Relaxed structures: Ag(111) on TaN(110) (rock salt structure)

The metal film is strained to fit the substrate, and the learned potential PET-MAD placed it. DFT then relaxed the substrate's upper half and the film's two nearest planes, with the rest of the film rigid.

The substrate's slab alone (42 N and 42 Ta atoms), relaxed in r2SCAN+rVV10:
84
Lattice="-6.2042 4.387 0 -9.3063 -8.7741 0 0 0 28.137" pbc="T T F"
N -12.408 -6.5 5.5
N -9.306 -6.5 5.5
N -12.408 -2.113 5.5
N -9.306 -2.113 5.5
N -6.204 -2.113 5.5
N -3.102 -2.113 5.5
N -6.204 2.274 5.5
Ta -9.306 -8.766 5.679
Ta -12.408 -4.379 5.679
Ta -9.306 -4.379 5.679
Ta -6.204 -4.379 5.679
Ta -9.306 0.008 5.679
Ta -6.204 0.008 5.679
Ta -3.102 0.008 5.679
Ta -10.857 -6.298 6.866
Ta -7.755 -6.298 6.866
Ta -10.857 -1.91 6.866
Ta -7.755 -1.91 6.866
Ta -4.653 -1.91 6.866
Ta -7.755 2.477 6.866
Ta -4.653 2.477 6.866
N -13.959 -4.018 7.075
N -10.857 -4.018 7.075
N -7.755 -4.018 7.075
N -4.653 -4.018 7.075
N -7.755 0.369 7.075
N -4.653 0.369 7.075
N -1.551 0.369 7.075
N -9.306 -6.581 8.581
Ta -12.408 -4.387 8.581
Ta -9.306 -4.387 8.581
Ta -6.204 -4.387 8.581
N -12.408 -2.193 8.581
N -9.306 -2.193 8.581
N -6.204 -2.193 8.581
N -3.102 -2.193 8.581
Ta -9.306 0 8.581
Ta -6.204 0 8.581
Ta -3.102 0 8.581
Ta 0 0 8.581
N -6.204 2.193 8.581
N -3.102 2.194 8.581
Ta -10.874 -6.279 10.028
Ta -7.76 -6.293 10.028
Ta -10.839 -1.89 10.041
Ta -7.767 -1.928 10.035
Ta -4.651 -1.891 10.011
N -13.988 -4.083 10.149
N -4.658 -4.077 10.102
N -1.554 0.292 10.091
Ta -7.743 2.448 10.054
Ta -4.636 2.489 10.053
N -10.851 -4.083 10.152
N -7.735 -4.104 10.152
N -7.759 0.256 10.165
N -4.652 0.288 10.168
N -12.378 -6.433 11.603
N -9.319 -6.422 11.604
N -12.425 -2.056 11.598
N -9.282 -2.043 11.61
N -3.126 -2.03 11.607
N -6.185 -1.921 11.607
N -6.222 2.262 11.608
Ta -9.4 -8.621 11.812
Ta -12.437 -4.226 11.848
Ta -6.138 -4.176 11.813
Ta -3.03 0.162 11.843
Ta -9.278 -4.242 11.856
Ta -9.385 0.173 11.853
Ta -6.202 0.168 11.98
N -10.861 -4.199 13.022
Ta -4.638 2.655 13.036
Ta -10.88 -6.641 13.09
Ta -7.766 -6.359 13.056
Ta -7.754 -2.296 13.078
Ta -4.64 -2.257 13.114
Ta -10.838 -1.774 13.058
N -7.787 0.179 13.082
N -4.62 0.193 13.092
Ta -7.789 2.616 13.088
N -13.981 -4.086 13.29
N -7.744 -4.297 13.368
N -4.64 -4.221 13.516
N -1.574 0.192 13.523

The substrate's slab alone (42 N and 42 Ta atoms), relaxed in r2SCAN+rVV10:
84
Lattice="-6.2042 4.387 0 -9.3063 -8.7741 0 0 0 28.137" pbc="T T F"
N -12.408 -6.5 5.5
N -9.306 -6.5 5.5
N -12.408 -2.113 5.5
N -9.306 -2.113 5.5
N -6.204 -2.113 5.5
N -3.102 -2.113 5.5
N -6.204 2.274 5.5
Ta -9.306 -8.766 5.679
Ta -12.408 -4.379 5.679
Ta -9.306 -4.379 5.679
Ta -6.204 -4.379 5.679
Ta -9.306 0.008 5.679
Ta -6.204 0.008 5.679
Ta -3.102 0.008 5.679
Ta -10.857 -6.298 6.866
Ta -7.755 -6.298 6.866
Ta -10.857 -1.91 6.866
Ta -7.755 -1.91 6.866
Ta -4.653 -1.91 6.866
Ta -7.755 2.477 6.866
Ta -4.653 2.477 6.866
N -13.959 -4.018 7.075
N -10.857 -4.018 7.075
N -7.755 -4.018 7.075
N -4.653 -4.018 7.075
N -7.755 0.369 7.075
N -4.653 0.369 7.075
N -1.551 0.369 7.075
N -9.306 -6.581 8.581
Ta -12.408 -4.387 8.581
Ta -9.306 -4.387 8.581
Ta -6.204 -4.387 8.581
N -12.408 -2.193 8.581
N -9.306 -2.193 8.581
N -6.204 -2.193 8.581
N -3.102 -2.193 8.581
Ta -9.306 0 8.581
Ta -6.204 0 8.581
Ta -3.102 0 8.581
Ta 0 0 8.581
N -6.204 2.193 8.581
N -3.102 2.194 8.581
Ta -10.862 -6.324 10.083
Ta -7.757 -6.323 10.083
N -13.958 -4.112 10.105
N -10.855 -4.112 10.105
N -7.754 -4.112 10.105
N -4.651 -4.112 10.105
Ta -10.861 -1.936 10.083
Ta -7.758 -1.936 10.083
Ta -4.656 -1.936 10.083
N -7.754 0.275 10.105
N -4.651 0.275 10.105
N -1.549 0.275 10.105
Ta -7.759 2.45 10.083
Ta -4.655 2.451 10.083
N -9.307 -6.668 11.585
N -12.409 -2.282 11.586
N -9.307 -2.281 11.585
N -6.205 -2.282 11.586
N -3.103 -2.281 11.586
N -6.205 2.106 11.585
N -3.103 2.105 11.586
Ta -12.404 -4.393 11.81
Ta -9.302 -4.393 11.81
Ta -6.199 -4.393 11.81
Ta -9.302 -0.006 11.811
Ta -6.199 -0.006 11.81
Ta -3.097 -0.006 11.81
Ta -6.199 4.382 11.81
Ta -10.854 -6.332 12.996
Ta -7.753 -6.332 12.996
Ta -10.855 -1.945 12.996
Ta -7.753 -1.945 12.996
Ta -4.651 -1.945 12.997
Ta -7.752 2.442 12.996
Ta -4.651 2.442 12.997
N -13.957 -4.195 13.18
N -10.854 -4.195 13.18
N -7.752 -4.194 13.18
N -4.65 -4.195 13.18
N -7.752 0.193 13.18
N -4.65 0.192 13.18
N -1.548 0.193 13.18

The strained film alone (52 Ag atoms), relaxed in r2SCAN+rVV10:
52
Lattice="-6.2042 4.387 0 -9.3063 -8.7741 0 0 0 28.137" pbc="T T F"
Ag -11.253 -6.384 15.389
Ag -8.389 -6.047 15.389
Ag -12.923 -4.022 15.389
Ag -10.06 -3.684 15.389
Ag -7.196 -3.347 15.389
Ag -4.333 -3.01 15.389
Ag -11.73 -1.322 15.389
Ag -8.867 -0.985 15.389
Ag -6.003 -0.647 15.389
Ag -3.14 -0.31 15.389
Ag -0.276 0.028 15.389
Ag -7.674 1.715 15.389
Ag -4.81 2.052 15.389
Ag -9.711 -7.082 17.715
Ag -14.245 -5.057 17.715
Ag -11.381 -4.72 17.715
Ag -8.518 -4.382 17.715
Ag -5.654 -4.045 17.715
Ag -13.051 -2.357 17.715
Ag -10.188 -2.02 17.715
Ag -7.324 -1.682 17.715
Ag -4.461 -1.345 17.715
Ag -1.598 -1.007 17.715
Ag -8.995 0.68 17.715
Ag -6.131 1.017 17.715
Ag -3.268 1.355 17.715
Ag -12.713 -5.769 20.029
Ag -9.85 -5.431 20.029
Ag -6.986 -5.094 20.029
Ag -14.384 -3.406 20.029
Ag -11.52 -3.069 20.029
Ag -8.657 -2.731 20.029
Ag -5.793 -2.394 20.029
Ag -2.93 -2.056 20.029
Ag -10.327 -0.369 20.029
Ag -7.463 -0.032 20.029
Ag -4.6 0.306 20.029
Ag -1.737 0.643 20.029
Ag -6.27 2.668 20.029
Ag -11.202 -6.444 22.382
Ag -8.338 -6.106 22.382
Ag -12.872 -4.081 22.382
Ag -10.009 -3.744 22.382
Ag -7.145 -3.406 22.382
Ag -4.282 -3.069 22.382
Ag -11.679 -1.381 22.382
Ag -8.816 -1.044 22.382
Ag -5.952 -0.707 22.382
Ag -3.089 -0.369 22.382
Ag -0.225 -0.032 22.382
Ag -7.623 1.656 22.382
Ag -4.759 1.993 22.382
